Relaxed structures: Fm-3m ScB12(100) on Pnma GeS(001)

4 cells of ScB12(100) on 3 of GeS(001), with [01-1] along [100]; the film is strained by +3.3% and +0.5% in the plane and −1.0% along its normal. The learned potential PET-MAD placed the film on the substrate, for up to three pairs of terminations. DFT then relaxed up to 6 Å on each side of the interface, with the rest of the substrate held and the rest of the film rigid, and the same atoms of each slab alone.

The interface (144 B, 60 Ge, 60 S and 12 Sc atoms), relaxed in r2SCAN+rVV10:
276
Lattice="0 10.5188 0 -10.8062 0 0 0 0 48" pbc="T T F"
Ge -8.098 0.469 7.223
Ge -4.496 0.469 7.223
Ge -0.894 0.469 7.223
S -9.899 1.477 8.493
S -6.296 1.477 8.493
S -2.694 1.477 8.493
S -8.102 8.924 8.507
S -4.5 8.924 8.507
S -0.898 8.924 8.507
Ge -9.907 3.919 8.982
Ge -6.305 3.919 8.982
Ge -2.703 3.919 8.982
Ge -9.903 9.251 10.102
Ge -6.301 9.251 10.102
Ge -2.699 9.251 10.102
S -8.106 3.632 10.56
S -4.504 3.632 10.56
S -0.902 3.632 10.56
S -9.904 6.888 10.685
S -6.302 6.888 10.685
S -2.7 6.888 10.685
Ge -8.098 1.262 11.289
Ge -4.496 1.262 11.289
Ge -0.894 1.262 11.289
Ge -8.101 6.58 12.277
Ge -4.499 6.58 12.277
Ge -0.897 6.58 12.277
S -9.898 1.608 12.876
S -6.296 1.608 12.876
S -2.693 1.608 12.876
S -8.105 8.924 12.985
S -4.503 8.924 12.985
S -0.9 8.924 12.985
Ge -9.906 3.96 13.533
Ge -6.304 3.96 13.533
Ge -2.702 3.96 13.533
Ge -9.906 9.219 14.58
Ge -6.304 9.219 14.58
Ge -2.702 9.219 14.58
S -8.105 3.664 15.129
S -4.503 3.664 15.129
S -0.9 3.664 15.129
S -9.906 6.854 15.189
S -6.304 6.854 15.189
S -2.702 6.854 15.189
Ge -8.105 1.299 15.738
Ge -4.503 1.299 15.738
Ge -0.9 1.299 15.738
Ge -8.105 6.559 16.785
Ge -4.503 6.559 16.785
Ge -0.9 6.559 16.785
S -9.906 1.595 17.333
S -6.304 1.595 17.333
S -2.702 1.595 17.333
S -8.105 8.924 17.394
S -4.503 8.924 17.394
S -0.9 8.924 17.394
Ge -9.906 3.96 17.943
Ge -6.304 3.96 17.943
Ge -2.702 3.96 17.943
Ge -9.906 9.219 18.989
Ge -6.304 9.219 18.989
Ge -2.702 9.219 18.989
S -8.105 3.664 19.538
S -4.503 3.664 19.538
S -0.9 3.664 19.538
S -9.906 6.854 19.599
S -6.304 6.854 19.599
S -2.702 6.854 19.599
Ge -8.105 1.299 20.147
Ge -4.503 1.299 20.147
Ge -0.9 1.299 20.147
Ge -8.105 6.559 21.194
Ge -4.503 6.559 21.194
Ge -0.9 6.559 21.194
S -9.906 1.595 21.742
S -6.304 1.595 21.742
S -2.702 1.595 21.742
S -8.105 8.924 21.803
S -4.503 8.924 21.803
S -0.9 8.924 21.803
Ge -9.906 3.96 22.352
Ge -6.304 3.96 22.352
Ge -2.702 3.96 22.352
Ge -9.906 9.219 23.398
Ge -6.304 9.219 23.398
Ge -2.702 9.219 23.398
S -8.104 3.662 23.962
S -4.511 3.653 23.968
S -0.908 3.66 23.956
S -9.882 6.898 23.975
S -6.284 6.853 23.994
S -2.626 6.878 23.981
Ge -8.096 1.312 24.499
Ge -1 1.31 24.536
Ge -4.499 1.307 24.663
Ge -4.423 6.44 25.503
Ge -8.106 6.477 25.54
Ge -0.849 6.529 25.657
S -9.965 1.444 26.056
S -6.391 1.393 26.205
S -2.728 1.468 26.241
S -4.436 8.828 26.231
S -8.077 8.824 26.298
S -0.848 8.944 26.345
Ge -10.379 3.242 27.455
Ge -6.455 3.095 27.871
S -6.16 6.476 27.908
Ge -9.825 8.888 27.937
Ge -6.213 8.913 27.858
Ge -2.712 8.886 27.891
Ge -3.279 3.09 28.038
S -2.561 6.55 28.021
S -9.89 6.556 28.166
S -8.659 2.624 28.823
S -4.886 1.554 29.094
S -1.541 2.07 29.508
Ge -4.646 5.672 29.508
Ge -7.518 5.767 29.622
Ge -0.877 6.464 29.57
B -4.346 1.456 30.991
B -0.925 3.201 30.984
B -6.167 4.852 31.048
B -0.883 4.923 30.998
B -1 8.175 31.013
B -2.616 1.468 31.071
B -4.206 6.882 31.121
B -7.879 7.115 31.142
B -7.844 1.02 31.189
Sc -8.791 3.896 31.218
B -6.648 10.221 31.183
B -6.628 8.507 31.263
Sc -8.987 9.345 31.322
Sc -3.448 9.357 31.308
B -0.86 9.829 31.322
B -9.479 1.31 31.403
B -6.201 3.284 31.439
Sc -3.491 3.974 31.393
B -2.551 6.956 31.394
B -9.508 6.807 31.492
B -10.63 2.344 32.135
B -10.672 0.401 32.18
B -5.257 0.433 32.172
B -1.769 0.446 32.226
B -10.602 5.696 32.205
B -5.236 7.721 32.223
B -7.165 2.252 32.319
B -5.202 2.276 32.313
B -1.71 5.725 32.348
B -7.112 5.774 32.288
B -5.215 5.836 32.259
B -1.671 2.268 32.354
B -10.67 7.616 32.362
B -7.003 0.545 32.611
B -6.992 7.508 32.563
B -1.555 7.512 32.572
B -9.819 3.142 33.476
B -8.008 3.14 33.542
B -9.809 4.906 33.492
B -7.985 4.934 33.525
B -4.418 4.962 33.525
B -4.36 8.452 33.517
B -9.781 10.187 33.515
B -4.404 10.206 33.483
B -2.615 10.161 33.526
B -4.369 3.15 33.555
B -2.527 3.094 33.602
B -2.585 4.89 33.566
B -9.748 8.444 33.556
B -7.92 8.381 33.703
B -2.54 8.376 33.651
B -7.941 10.212 33.723
B -9 0.585 34.811
B -3.531 0.556 34.776
Sc -6.142 1.408 34.807
Sc -0.857 1.452 34.818
B -3.493 2.239 34.808
B -8.954 2.265 34.776
B -10.716 4.036 34.78
B -7.068 4.029 34.779
B -1.643 4.034 34.815
B -5.327 4.053 34.782
B -8.945 5.807 34.769
B -3.522 5.818 34.788
Sc -6.127 6.614 34.792
Sc -0.804 6.652 34.839
B -8.963 7.493 34.818
B -3.537 7.506 34.799
B -5.287 9.332 34.783
B -10.715 9.355 34.79
B -1.642 9.357 34.809
B -7.008 9.292 34.877
B -9.813 3.151 36.04
B -7.997 3.152 36.038
B -4.41 3.151 36.04
B -2.594 3.152 36.038
B -9.813 4.933 36.041
B -7.997 4.934 36.037
B -4.41 4.933 36.041
B -2.594 4.934 36.037
B -9.813 8.41 36.04
B -7.997 8.411 36.038
B -4.41 8.41 36.04
B -2.594 8.411 36.038
B -9.813 10.192 36.041
B -7.997 10.194 36.037
B -4.41 10.192 36.041
B -2.594 10.194 36.037
B -7.124 0.511 37.235
B -1.721 0.511 37.235
B -10.686 2.318 37.239
B -7.096 2.29 37.239
B -5.283 2.318 37.239
B -1.693 2.29 37.239
B -7.124 5.77 37.235
B -1.721 5.77 37.235
B -7.096 7.55 37.239
B -1.693 7.55 37.239
B -10.686 7.577 37.239
B -5.283 7.577 37.239
B -10.707 0.529 37.257
B -5.304 0.529 37.257
B -10.707 5.788 37.257
B -5.304 5.788 37.257
Sc -8.903 4.034 38.248
Sc -3.5 4.034 38.248
Sc -8.903 9.293 38.248
Sc -3.5 9.293 38.248
B -8.028 1.373 38.492
B -2.625 1.373 38.492
B -9.773 1.461 38.489
B -4.37 1.461 38.489
B -6.164 3.195 38.49
B -0.761 3.195 38.49
B -6.268 4.889 38.491
B -0.865 4.889 38.491
B -8.028 6.632 38.492
B -2.625 6.632 38.492
B -9.773 6.72 38.489
B -4.37 6.72 38.489
B -6.164 8.454 38.49
B -0.761 8.454 38.49
B -6.268 10.148 38.491
B -0.865 10.148 38.491
B -10.556 0.379 39.634
B -5.153 0.379 39.634
B -10.556 5.639 39.634
B -5.153 5.639 39.634
B -7.25 2.443 39.659
B -1.847 2.443 39.659
B -7.25 7.702 39.659
B -1.847 7.702 39.659
B -6.857 0.755 39.908
B -1.454 0.755 39.908
B -5.545 2.072 39.908
B -0.142 2.072 39.908
B -6.857 6.015 39.908
B -1.454 6.015 39.908
B -5.545 7.331 39.908
B -0.142 7.331 39.908
B -8.328 3.444 40.614
B -2.925 3.444 40.614
B -9.483 4.642 40.592
B -4.08 4.642 40.592
B -8.328 8.704 40.614
B -2.925 8.704 40.614
B -9.483 9.901 40.592
B -4.08 9.901 40.592
B -9.922 3.051 40.692
B -4.519 3.051 40.692
B -7.877 5.027 40.686
B -2.474 5.027 40.686
B -9.922 8.31 40.692
B -4.519 8.31 40.692
B -7.877 10.287 40.686
B -2.474 10.287 40.686

The strained slab of Fm-3m ScB12(100) alone (144 B and 12 Sc atoms), relaxed in r2SCAN+rVV10:
156
Lattice="0 10.5188 0 -10.8062 0 0 0 0 23.04" pbc="T T F"
B -7.738 1.222 6.724
B -4.658 1.592 6.724
B -5.993 2.903 6.709
B -1.004 5.168 6.709
B -2.336 6.48 6.724
B -10.061 6.853 6.724
B -0.588 8.163 6.709
B -6.406 10.428 6.709
B -9.406 1.366 6.955
B -2.99 1.447 6.955
B -0.842 3.534 6.956
Sc -8.899 4.035 6.987
B -6.153 4.538 6.955
B -4.003 6.625 6.955
B -8.393 6.707 6.955
B -6.245 8.793 6.956
Sc -3.496 9.295 6.987
B -0.75 9.798 6.955
Sc -3.497 4.035 7.053
Sc -8.9 9.295 7.053
B -1.807 0.427 7.726
B -10.59 2.385 7.726
B -7.21 5.687 7.726
B -5.187 7.645 7.726
B -10.623 0.463 7.798
B -1.774 2.349 7.8
B -5.22 5.722 7.798
B -7.177 7.609 7.8
B -5.287 0.501 7.983
B -7.11 2.312 7.985
B -10.69 5.76 7.982
B -1.707 7.572 7.984
B -7.118 0.507 8.146
B -5.279 2.307 8.145
B -1.714 5.766 8.146
B -10.683 7.566 8.146
B -9.81 3.136 9.126
B -9.801 4.917 9.149
B -7.989 4.937 9.127
B -4.407 8.396 9.126
B -4.398 10.176 9.15
B -2.586 10.196 9.127
B -2.563 3.118 9.177
B -7.998 3.155 9.152
B -4.429 4.954 9.174
B -7.967 8.377 9.177
B -2.595 8.414 9.152
B -9.832 10.213 9.174
B -4.387 3.163 9.261
B -2.606 4.91 9.262
B -9.79 8.422 9.261
B -8.009 10.169 9.262
B -8.956 0.576 10.433
B -3.479 0.551 10.402
Sc -6.198 1.407 10.403
Sc -0.796 1.408 10.432
B -3.446 2.236 10.432
B -8.922 2.261 10.401
B -10.72 4.011 10.401
B -1.648 3.981 10.431
B -7.077 4.062 10.4
B -5.343 4.094 10.432
B -8.882 5.811 10.401
B -3.553 5.836 10.433
Sc -6.2 6.667 10.432
Sc -0.795 6.667 10.403
B -8.849 7.495 10.433
B -3.519 7.52 10.401
B -7.051 9.24 10.431
B -5.317 9.27 10.401
B -1.674 9.322 10.4
B -10.746 9.353 10.432
B -9.807 3.144 11.666
B -7.99 3.145 11.663
B -4.404 3.144 11.666
B -2.587 3.145 11.663
B -9.807 4.926 11.666
B -7.99 4.927 11.663
B -4.404 4.926 11.666
B -2.587 4.927 11.663
B -9.807 8.404 11.666
B -7.99 8.404 11.663
B -4.404 8.404 11.666
B -2.587 8.404 11.663
B -9.807 10.185 11.666
B -7.99 10.187 11.663
B -4.404 10.185 11.666
B -2.587 10.187 11.663
B -10.701 0.522 12.882
B -7.117 0.504 12.861
B -5.298 0.522 12.882
B -1.714 0.504 12.861
B -10.68 2.311 12.865
B -7.089 2.283 12.865
B -5.277 2.311 12.865
B -1.686 2.283 12.865
B -10.701 5.782 12.882
B -7.117 5.763 12.861
B -5.298 5.782 12.882
B -1.714 5.763 12.861
B -7.089 7.543 12.865
B -1.686 7.543 12.865
B -10.68 7.571 12.865
B -5.277 7.571 12.865
Sc -8.897 4.027 13.873
Sc -3.494 4.027 13.873
Sc -8.897 9.287 13.873
Sc -3.494 9.287 13.873
B -8.022 1.366 14.117
B -2.619 1.366 14.117
B -9.766 1.454 14.115
B -4.363 1.454 14.115
B -6.157 3.188 14.116
B -0.754 3.188 14.116
B -6.261 4.882 14.117
B -0.858 4.882 14.117
B -8.022 6.625 14.117
B -2.619 6.625 14.117
B -9.766 6.714 14.115
B -4.363 6.714 14.115
B -6.157 8.448 14.116
B -0.754 8.448 14.116
B -6.261 10.141 14.117
B -0.858 10.141 14.117
B -10.549 0.373 15.26
B -5.146 0.373 15.26
B -7.243 2.436 15.284
B -1.84 2.436 15.284
B -10.549 5.632 15.26
B -5.146 5.632 15.26
B -7.243 7.696 15.284
B -1.84 7.696 15.284
B -6.851 0.749 15.533
B -1.448 0.749 15.533
B -5.539 2.065 15.533
B -0.135 2.065 15.533
B -6.851 6.008 15.533
B -1.448 6.008 15.533
B -5.539 7.324 15.533
B -0.135 7.324 15.533
B -8.322 3.438 16.239
B -2.919 3.438 16.239
B -9.476 4.635 16.217
B -4.073 4.635 16.217
B -8.322 8.697 16.239
B -2.919 8.697 16.239
B -9.476 9.895 16.217
B -4.073 9.895 16.217
B -9.916 3.044 16.317
B -4.513 3.044 16.317
B -7.87 5.02 16.312
B -2.467 5.02 16.312
B -9.916 8.303 16.317
B -4.513 8.303 16.317
B -7.87 10.28 16.312
B -2.467 10.28 16.312

The strained slab of Fm-3m ScB12(100) alone (144 B and 12 Sc atoms), relaxed in r2SCAN+rVV10:
156
Lattice="0 10.5188 0 -10.8062 0 0 0 0 23.04" pbc="T T F"
B -5.548 3.12 6.594
B -0.144 3.119 6.6
B -5.547 8.379 6.6
B -0.144 8.379 6.594
B -7.078 2.688 6.773
B -1.677 2.688 6.777
B -10.475 4.646 6.796
B -5.071 4.644 6.799
B -7.08 7.947 6.777
B -1.674 7.947 6.773
B -10.474 9.903 6.799
B -5.072 9.906 6.797
B -6.689 4.298 6.935
B -1.287 4.3 6.935
B -6.69 9.559 6.935
B -1.285 9.558 6.935
B -9.488 0.427 7.539
B -4.085 0.428 7.537
B -8.158 1.764 7.534
B -2.757 1.764 7.537
B -4.451 2.119 7.545
B -9.488 5.687 7.537
B -4.085 5.686 7.539
B -8.161 7.024 7.537
B -2.755 7.023 7.534
B -9.854 7.378 7.545
B -9.853 2.117 7.551
B -4.45 7.376 7.551
B -7.759 0.053 7.914
B -2.355 0.052 7.914
B -7.758 5.311 7.914
B -2.356 5.312 7.914
B -10.615 1.294 8.909
B -6.989 1.28 8.937
B -5.209 1.3 8.908
B -1.586 1.279 8.939
B -9.002 2.852 8.908
B -3.604 2.852 8.907
B -8.983 4.571 8.946
B -3.581 4.572 8.944
B -6.989 6.538 8.939
B -1.586 6.539 8.937
B -10.612 6.56 8.908
B -5.212 6.554 8.909
B -9.007 8.111 8.907
B -3.599 8.112 8.908
B -8.984 9.832 8.944
B -3.58 9.83 8.946
Sc -6.128 3.761 9.213
Sc -0.723 3.76 9.214
Sc -6.126 9.02 9.214
Sc -0.725 9.021 9.213
B -7.926 0.234 10.095
B -2.525 0.236 10.093
B -7.928 5.495 10.093
B -2.523 5.493 10.094
B -9.8 0.242 10.166
B -4.4 0.241 10.163
B -7.944 2.065 10.17
B -2.542 2.067 10.169
B -9.803 5.5 10.163
B -4.396 5.501 10.166
B -7.945 7.327 10.169
B -2.541 7.324 10.17
B -9.725 1.994 10.283
B -4.32 1.991 10.285
B -9.723 7.251 10.285
B -4.322 7.253 10.283
B -10.665 2.897 11.383
B -7.079 2.897 11.38
B -5.262 2.897 11.383
B -1.675 2.897 11.38
B -10.666 4.68 11.383
B -7.079 4.679 11.38
B -5.263 4.68 11.383
B -1.676 4.679 11.38
B -10.665 8.156 11.383
B -7.079 8.157 11.38
B -5.262 8.156 11.383
B -1.675 8.157 11.38
B -10.666 9.939 11.383
B -7.079 9.938 11.38
B -5.263 9.939 11.383
B -1.676 9.938 11.38
B -6.208 0.286 12.636
B -0.805 0.286 12.636
Sc -8.867 1.146 12.623
Sc -3.464 1.146 12.623
B -6.234 1.97 12.599
B -0.831 1.97 12.599
B -9.7 3.845 12.598
B -7.97 3.821 12.641
B -4.297 3.845 12.598
B -2.567 3.821 12.641
B -6.208 5.545 12.636
B -0.805 5.545 12.636
Sc -8.867 6.405 12.623
Sc -3.464 6.405 12.623
B -6.234 7.23 12.599
B -0.831 7.23 12.599
B -9.7 9.104 12.598
B -7.97 9.081 12.641
B -4.297 9.104 12.598
B -2.567 9.081 12.641
B -10.613 2.847 13.714
B -5.21 2.847 13.714
B -10.613 8.106 13.714
B -5.21 8.106 13.714
B -7.045 2.874 13.886
B -1.642 2.874 13.886
B -10.639 4.648 13.863
B -5.236 4.648 13.863
B -7.043 4.652 13.938
B -1.64 4.652 13.938
B -7.045 8.134 13.886
B -1.642 8.134 13.886
B -10.639 9.908 13.863
B -7.043 9.912 13.938
B -5.236 9.908 13.863
B -1.64 9.912 13.938
B -9.698 1.97 14.867
B -4.295 1.97 14.867
B -9.698 7.229 14.867
B -4.295 7.229 14.867
B -9.808 0.234 15.15
B -4.405 0.234 15.15
B -7.93 2.079 15.182
B -2.527 2.079 15.182
B -9.808 5.493 15.15
B -4.405 5.493 15.15
B -7.93 7.338 15.182
B -2.527 7.338 15.182
B -7.83 0.141 15.295
B -2.426 0.141 15.295
B -7.83 5.4 15.295
B -2.426 5.4 15.295
Sc -6.069 3.736 15.997
Sc -0.666 3.736 15.997
Sc -6.069 8.995 15.997
Sc -0.666 8.995 15.997
B -6.739 1.247 16.084
B -1.335 1.247 16.084
B -8.966 4.345 16.093
B -3.563 4.345 16.093
B -6.739 6.506 16.084
B -1.335 6.506 16.084
B -8.966 9.604 16.093
B -3.563 9.604 16.093
B -10.484 1.455 16.321
B -5.081 1.455 16.321
B -9.212 2.717 16.348
B -3.808 2.717 16.348
B -10.484 6.715 16.321
B -5.081 6.715 16.321
B -9.212 7.976 16.348
B -3.808 7.976 16.348
